Relaxed structures: Im-3m Na(110) on Cmcm ZrSi2(010)

10 cells of Na(110) on 9 of ZrSi2(010), with [1-1-5] along [001]; the film is strained by +1.8% and −3.6% in the plane and +0.7% along its normal. The learned potential PET-MAD placed the film on the substrate, for up to three pairs of terminations. DFT then relaxed up to 6 Å on each side of the interface, with the rest of the substrate held and the rest of the film rigid, and the same atoms of each slab alone.

The interface (Na40Si72Zr36), relaxed in r2SCAN+rVV10:
148
Lattice="-10.9909 0 0 -3.6636 -11.0461 0 0 0 38.4" pbc="T T F"
Zr -11.911 -7.365 7.208
Zr -8.247 -7.365 7.208
Zr -4.583 -7.365 7.208
Zr -11.911 -3.683 7.208
Zr -8.247 -3.683 7.208
Zr -4.583 -3.683 7.208
Zr -8.247 -0.001 7.208
Zr -4.583 -0.001 7.208
Zr -0.92 -0.001 7.208
Si -13.741 -9.208 7.546
Si -10.077 -9.208 7.546
Si -6.413 -9.208 7.546
Si -10.077 -5.526 7.546
Si -6.413 -5.526 7.546
Si -2.75 -5.526 7.546
Si -10.077 -1.844 7.546
Si -6.413 -1.844 7.546
Si -2.75 -1.844 7.546
Si -11.908 -9.207 9.233
Si -8.244 -9.207 9.233
Si -4.581 -9.207 9.233
Si -11.908 -5.524 9.233
Si -8.244 -5.524 9.233
Si -4.581 -5.524 9.233
Si -8.244 -1.842 9.233
Si -4.581 -1.842 9.233
Si -0.917 -1.842 9.233
Zr -10.076 -7.366 10.14
Zr -6.413 -7.366 10.14
Zr -2.749 -7.366 10.14
Zr -10.076 -3.684 10.14
Zr -6.413 -3.684 10.14
Zr -2.749 -3.684 10.14
Zr -10.076 -0.002 10.14
Zr -6.413 -0.002 10.14
Zr -2.749 -0.002 10.14
Si -13.739 -9.205 12.252
Si -10.075 -9.205 12.252
Si -6.411 -9.205 12.252
Si -11.907 -7.364 12.254
Si -8.243 -7.364 12.254
Si -4.58 -7.364 12.254
Si -10.075 -5.523 12.252
Si -6.411 -5.523 12.252
Si -2.748 -5.523 12.252
Si -11.907 -3.682 12.254
Si -8.243 -3.682 12.254
Si -4.58 -3.682 12.254
Si -10.075 -1.841 12.252
Si -6.411 -1.841 12.252
Si -2.748 -1.841 12.252
Si -8.243 0 12.254
Si -4.579 0 12.254
Si -0.916 0 12.254
Zr -11.907 -9.205 14.39
Zr -8.243 -9.205 14.39
Zr -4.58 -9.205 14.39
Zr -11.907 -5.523 14.39
Zr -8.243 -5.523 14.39
Zr -4.58 -5.523 14.39
Zr -8.243 -1.841 14.39
Zr -4.58 -1.841 14.39
Zr -0.916 -1.841 14.39
Si -10.075 -7.364 15.185
Si -6.411 -7.364 15.185
Si -2.748 -7.364 15.185
Si -10.075 -3.682 15.185
Si -6.411 -3.682 15.185
Si -2.748 -3.682 15.185
Si -10.075 0 15.185
Si -6.411 0 15.185
Si -2.748 0 15.185
Si -11.907 -7.363 16.741
Si -8.238 -7.361 16.75
Si -4.585 -7.363 16.749
Si -11.909 -3.682 16.745
Si -8.239 -3.682 16.749
Si -4.581 -3.682 16.748
Si -8.241 0.001 16.745
Si -4.578 0 16.748
Si -0.921 0 16.749
Zr -13.742 -9.209 17.465
Zr -10.071 -9.206 17.468
Zr -6.413 -9.207 17.516
Zr -10.073 -5.518 17.474
Zr -6.411 -5.519 17.523
Zr -2.752 -5.521 17.475
Zr -10.075 -1.841 17.464
Zr -6.41 -1.84 17.481
Zr -2.749 -1.841 17.481
Si -10.083 -7.36 19.564
Si -2.749 -7.379 19.567
Si -0.911 -1.87 19.634
Si -8.248 -1.806 19.633
Si -4.58 -1.835 19.637
Si -10.1 -11.028 19.656
Si -8.27 -9.181 19.74
Si -4.54 -9.196 19.713
Si -11.902 -9.147 19.683
Si -6.413 -7.364 19.666
Si -11.915 -5.58 19.709
Si -8.285 -5.533 19.734
Si -4.549 -5.538 19.745
Si -10.067 -3.673 19.654
Si -6.407 -3.653 19.742
Si -2.722 -3.694 19.655
Si -10.077 -0.002 19.657
Si -2.75 -0.02 19.745
Na -12.032 -10.749 22.127
Na -11.753 -3.898 22.122
Na -0.769 -0.417 22.149
Na -6.238 -8.92 22.179
Na -6.496 -5.756 22.169
Na -4.264 -3.46 22.156
Na -8.363 -3.237 22.154
Na -4.873 -0.14 22.15
Na -9.747 -7.481 22.342
Na -2.868 -6.971 22.338
Na -3.746 -9.456 25.226
Na -6.078 -2.836 25.245
Na -2.995 -0.698 25.246
Na -8.967 -5.121 25.272
Na -10.033 -1.77 25.26
Na -10.681 -10.556 25.378
Na -7.792 -8.418 25.367
Na -11.847 -7.286 25.364
Na -4.936 -6.165 25.36
Na -2.053 -4.024 25.378
Na -12.769 -10.025 28.365
Na -5.808 -8.921 28.365
Na -9.838 -7.816 28.365
Na -2.877 -6.711 28.365
Na -6.907 -5.607 28.365
Na -10.937 -4.502 28.365
Na -3.976 -3.398 28.365
Na -8.006 -2.293 28.365
Na -1.045 -1.188 28.365
Na -5.075 -0.084 28.365
Na -10.754 -10.573 31.34
Na -3.793 -9.469 31.34
Na -7.823 -8.364 31.34
Na -11.853 -7.26 31.34
Na -4.892 -6.155 31.34
Na -8.922 -5.051 31.34
Na -1.961 -3.946 31.34
Na -5.991 -2.841 31.34
Na -10.021 -1.737 31.34
Na -3.06 -0.632 31.34

The strained slab of Im-3m Na(110) alone (Na40), relaxed in r2SCAN+rVV10:
40
Lattice="-10.9909 0 0 -3.6636 -11.0461 0 0 0 22.4" pbc="T T F"
Na -12.776 -10.004 6.802
Na -5.815 -8.89 6.785
Na -9.846 -7.791 6.797
Na -2.874 -6.686 6.798
Na -6.918 -5.58 6.803
Na -10.937 -4.469 6.798
Na -3.976 -3.37 6.794
Na -8.007 -2.265 6.778
Na -1.051 -1.155 6.796
Na -5.079 -0.051 6.791
Na -10.754 -10.533 9.704
Na -3.811 -9.433 9.702
Na -7.815 -8.326 9.7
Na -11.858 -7.238 9.706
Na -4.891 -6.114 9.705
Na -8.937 -5.024 9.711
Na -1.958 -3.928 9.702
Na -6.007 -2.814 9.697
Na -10.021 -1.709 9.693
Na -3.075 -0.62 9.701
Na -12.767 -10.01 12.647
Na -5.806 -8.905 12.647
Na -9.836 -7.801 12.647
Na -2.875 -6.696 12.647
Na -6.905 -5.591 12.647
Na -10.935 -4.487 12.647
Na -3.974 -3.382 12.647
Na -8.004 -2.278 12.647
Na -1.043 -1.173 12.647
Na -5.073 -0.069 12.647
Na -10.752 -10.558 15.622
Na -3.791 -9.454 15.622
Na -7.821 -8.349 15.622
Na -11.851 -7.244 15.622
Na -4.89 -6.14 15.622
Na -8.92 -5.035 15.622
Na -1.959 -3.931 15.622
Na -5.989 -2.826 15.622
Na -10.019 -1.721 15.622
Na -3.058 -0.617 15.622

The interface (Na40Si72Zr36), relaxed in r2SCAN+rVV10:
148
Lattice="-10.9909 0 0 -3.6636 -11.0461 0 0 0 38.4" pbc="T T F"
Si -11.909 -9.207 7.025
Si -8.246 -9.207 7.025
Si -4.582 -9.207 7.025
Si -11.909 -5.525 7.025
Si -8.246 -5.525 7.025
Si -4.582 -5.525 7.025
Si -8.246 -1.843 7.025
Si -4.582 -1.843 7.025
Si -0.919 -1.843 7.025
Zr -10.078 -7.366 7.613
Zr -6.414 -7.366 7.613
Zr -2.751 -7.366 7.613
Zr -10.078 -3.683 7.613
Zr -6.414 -3.683 7.613
Zr -2.751 -3.683 7.613
Zr -10.078 -0.001 7.613
Zr -6.414 -0.001 7.613
Zr -2.751 -0.001 7.613
Si -13.739 -9.204 9.727
Si -10.075 -9.204 9.727
Si -6.411 -9.204 9.727
Si -11.908 -7.363 9.731
Si -8.245 -7.363 9.731
Si -4.581 -7.363 9.731
Si -10.075 -5.522 9.727
Si -6.412 -5.522 9.727
Si -2.748 -5.522 9.727
Si -11.908 -3.681 9.731
Si -8.245 -3.681 9.731
Si -4.581 -3.681 9.731
Si -10.075 -1.84 9.727
Si -6.412 -1.84 9.727
Si -2.748 -1.84 9.727
Si -8.245 0.001 9.731
Si -4.581 0.001 9.731
Si -0.918 0.001 9.731
Zr -11.907 -9.205 11.878
Zr -8.243 -9.205 11.878
Zr -4.58 -9.205 11.878
Zr -11.907 -5.523 11.878
Zr -8.243 -5.523 11.878
Zr -4.58 -5.523 11.878
Zr -8.243 -1.841 11.878
Zr -4.58 -1.841 11.878
Zr -0.916 -1.841 11.878
Si -10.075 -7.364 12.673
Si -6.411 -7.364 12.673
Si -2.748 -7.364 12.673
Si -10.075 -3.682 12.673
Si -6.411 -3.682 12.673
Si -2.748 -3.682 12.673
Si -10.075 0 12.673
Si -6.411 0 12.673
Si -2.748 0 12.673
Si -11.907 -7.364 14.214
Si -8.243 -7.364 14.214
Si -4.58 -7.364 14.214
Si -11.907 -3.682 14.214
Si -8.243 -3.682 14.214
Si -4.58 -3.682 14.214
Si -8.243 0 14.214
Si -4.58 0 14.214
Si -0.916 0 14.214
Zr -13.739 -9.205 15.009
Zr -10.075 -9.205 15.009
Zr -6.411 -9.205 15.009
Zr -10.075 -5.523 15.009
Zr -6.411 -5.523 15.009
Zr -2.748 -5.523 15.009
Zr -10.075 -1.841 15.009
Zr -6.411 -1.841 15.009
Zr -2.748 -1.841 15.009
Si -11.918 -9.204 17.148
Si -10.068 -7.36 17.127
Si -6.42 -3.686 17.132
Si -4.568 -1.842 17.148
Si -6.414 -0.001 17.114
Si -13.76 -11.044 17.191
Si -8.228 -9.193 17.152
Si -4.58 -9.203 17.226
Si -6.401 -7.351 17.17
Si -2.762 -7.356 17.164
Si -11.915 -5.517 17.172
Si -8.242 -5.521 17.17
Si -4.572 -5.529 17.176
Si -10.082 -3.696 17.17
Si -2.733 -3.687 17.164
Si -8.259 -1.855 17.158
Si -0.914 -1.841 17.226
Si -2.724 -0.003 17.189
Zr -11.91 -7.346 19.235
Zr -4.575 -3.699 19.24
Zr -11.953 -11.044 19.269
Zr -8.202 -11.044 19.261
Si -10.063 -9.204 19.299
Zr -8.228 -7.324 19.267
Zr -4.594 -7.342 19.335
Zr -11.883 -3.713 19.328
Zr -8.264 -3.73 19.279
Si -6.43 -1.838 19.328
Zr -4.574 -11.038 19.394
Si -2.746 -5.522 19.991
Si -2.796 -1.87 20.117
Si -13.659 -9.164 20.227
Si -6.459 -9.15 20.186
Si -10.038 -1.897 20.189
Si -6.402 -5.431 20.29
Si -10.083 -5.644 20.356
Na -10.455 -9.213 22.165
Na -6.089 -1.863 22.205
Na -6.812 -10.911 22.535
Na -4.331 -8.411 22.549
Na -7.598 -7.072 22.519
Na -12.11 -6.245 22.507
Na -4.454 -4.888 22.516
Na -9.014 -3.898 22.542
Na -1.302 -2.709 22.538
Na -9.744 -0.164 22.563
Na -12.678 -8.806 25.423
Na -3.884 -2.174 25.434
Na -4.626 -11.004 25.545
Na -8.67 -9.856 25.467
Na -9.789 -6.544 25.458
Na -6.777 -4.405 25.458
Na -7.828 -1.08 25.485
Na -2.751 -5.469 25.638
Na -5.732 -7.689 25.667
Na -10.78 -3.22 25.671
Na -6.617 -10.442 28.59
Na -10.646 -9.338 28.59
Na -3.686 -8.233 28.59
Na -7.716 -7.128 28.59
Na -11.746 -6.024 28.59
Na -4.785 -4.919 28.59
Na -8.815 -3.814 28.59
Na -1.854 -2.71 28.59
Na -5.884 -1.605 28.59
Na -9.914 -0.501 28.59
Na -4.601 -10.991 31.565
Na -8.631 -9.886 31.565
Na -12.661 -8.781 31.565
Na -5.7 -7.677 31.565
Na -9.73 -6.572 31.565
Na -2.77 -5.467 31.565
Na -6.8 -4.363 31.565
Na -10.829 -3.258 31.565
Na -3.869 -2.154 31.565
Na -7.899 -1.049 31.565

The interface (Na40Si72Zr36), relaxed in r2SCAN+rVV10:
148
Lattice="-10.9909 0 0 -3.6636 -11.0461 0 0 0 38.4" pbc="T T F"
Si -13.743 -9.21 7.143
Si -10.08 -9.21 7.143
Si -6.416 -9.21 7.143
Si -11.905 -7.363 7.145
Si -8.241 -7.363 7.145
Si -4.578 -7.363 7.145
Si -10.08 -5.528 7.143
Si -6.416 -5.528 7.143
Si -2.753 -5.528 7.143
Si -11.905 -3.681 7.145
Si -8.241 -3.681 7.145
Si -4.578 -3.681 7.145
Si -10.08 -1.846 7.143
Si -6.416 -1.846 7.143
Si -2.753 -1.846 7.143
Si -8.241 0.001 7.145
Si -4.578 0.001 7.145
Si -0.914 0.001 7.145
Zr -11.908 -9.208 9.318
Zr -8.245 -9.208 9.318
Zr -4.581 -9.208 9.318
Zr -11.908 -5.526 9.318
Zr -8.245 -5.526 9.318
Zr -4.581 -5.526 9.318
Zr -8.245 -1.844 9.318
Zr -4.581 -1.844 9.318
Zr -0.917 -1.844 9.318
Si -10.076 -7.366 10.06
Si -6.413 -7.366 10.06
Si -2.749 -7.366 10.06
Si -10.076 -3.684 10.06
Si -6.413 -3.684 10.06
Si -2.749 -3.684 10.06
Si -10.076 -0.002 10.06
Si -6.413 -0.002 10.06
Si -2.749 -0.002 10.06
Si -11.907 -7.364 11.618
Si -8.243 -7.364 11.618
Si -4.58 -7.364 11.618
Si -11.907 -3.682 11.618
Si -8.243 -3.682 11.618
Si -4.58 -3.682 11.618
Si -8.243 0 11.618
Si -4.58 0 11.618
Si -0.916 0 11.618
Zr -13.739 -9.205 12.413
Zr -10.075 -9.205 12.413
Zr -6.411 -9.205 12.413
Zr -10.075 -5.523 12.413
Zr -6.411 -5.523 12.413
Zr -2.748 -5.523 12.413
Zr -10.075 -1.841 12.413
Zr -6.411 -1.841 12.413
Zr -2.748 -1.841 12.413
Si -10.075 -7.364 14.55
Si -6.411 -7.364 14.55
Si -2.748 -7.364 14.55
Si -10.075 -3.682 14.55
Si -6.411 -3.682 14.55
Si -2.748 -3.682 14.55
Si -10.075 0 14.55
Si -6.411 0 14.55
Si -2.748 0 14.55
Si -11.907 -9.205 14.551
Si -8.243 -9.205 14.551
Si -4.58 -9.205 14.551
Si -11.907 -5.523 14.551
Si -8.243 -5.523 14.551
Si -4.58 -5.523 14.551
Si -8.243 -1.841 14.551
Si -4.58 -1.841 14.551
Si -0.916 -1.841 14.551
Zr -11.891 -10.992 16.666
Zr -11.902 -7.411 16.663
Zr -4.58 -7.362 16.701
Zr -8.251 -7.316 16.664
Zr -8.26 -3.737 16.669
Zr -4.574 -3.672 16.704
Zr -11.894 -3.631 16.672
Zr -4.595 -0.049 16.671
Zr -0.924 -0.011 16.704
Si -13.778 -9.206 17.515
Si -6.381 -5.523 17.516
Si -2.752 -1.839 17.526
Si -9.944 -9.206 17.62
Si -6.505 -9.214 17.646
Si -10.21 -5.519 17.625
Si -2.647 -5.509 17.644
Si -6.54 -1.852 17.636
Si -9.95 -1.833 17.631
Si -11.89 -9.199 18.945
Si -8.268 -5.536 18.957
Si -0.896 -1.854 19.019
Si -4.608 -1.824 19.024
Si -4.581 -5.523 19.126
Si -4.569 -9.206 19.151
Zr -10.088 -7.365 19.646
Zr -10.112 -11.036 19.693
Zr -6.485 -10.997 19.702
Zr -6.479 -7.419 19.656
Zr -2.667 -7.305 19.655
Zr -10.039 -3.682 19.703
Zr -2.686 -3.72 19.701
Zr -6.485 -3.644 19.67
Zr -9.998 -0.051 19.66
Si -8.311 -9.187 20.599
Si -11.852 -5.515 20.621
Si -8.233 -1.84 20.658
Na -0.827 -1.634 22.143
Na -4.867 -1.918 22.221
Na -4.352 -9.116 22.269
Na -8.31 -6.421 22.33
Na -4.652 -5.567 22.262
Na -11.764 -7.857 22.604
Na -11.706 -11.037 22.95
Na -8.732 -3.335 23.139
Na -7.556 -9.822 23.282
Na -12.483 -4.584 23.295
Na -0.939 -0.549 25.574
Na -9.759 -7.176 25.735
Na -6.714 -4.975 25.663
Na -3.804 -2.745 25.651
Na -12.754 -9.402 25.926
Na -5.825 -8.303 25.911
Na -2.93 -6.204 25.947
Na -8.914 -10.612 26.145
Na -10.834 -3.869 26.145
Na -7.965 -1.717 26.131
Na -10.73 -9.986 28.974
Na -3.769 -8.882 28.974
Na -7.799 -7.777 28.974
Na -11.829 -6.672 28.974
Na -4.868 -5.568 28.974
Na -8.898 -4.463 28.974
Na -1.937 -3.358 28.974
Na -5.967 -2.254 28.974
Na -9.997 -1.149 28.974
Na -3.036 -0.045 28.974
Na -8.714 -10.534 31.95
Na -12.744 -9.43 31.95
Na -5.784 -8.325 31.95
Na -9.814 -7.221 31.95
Na -2.853 -6.116 31.95
Na -6.883 -5.011 31.95
Na -10.913 -3.907 31.95
Na -3.952 -2.802 31.95
Na -7.982 -1.698 31.95
Na -1.021 -0.593 31.95
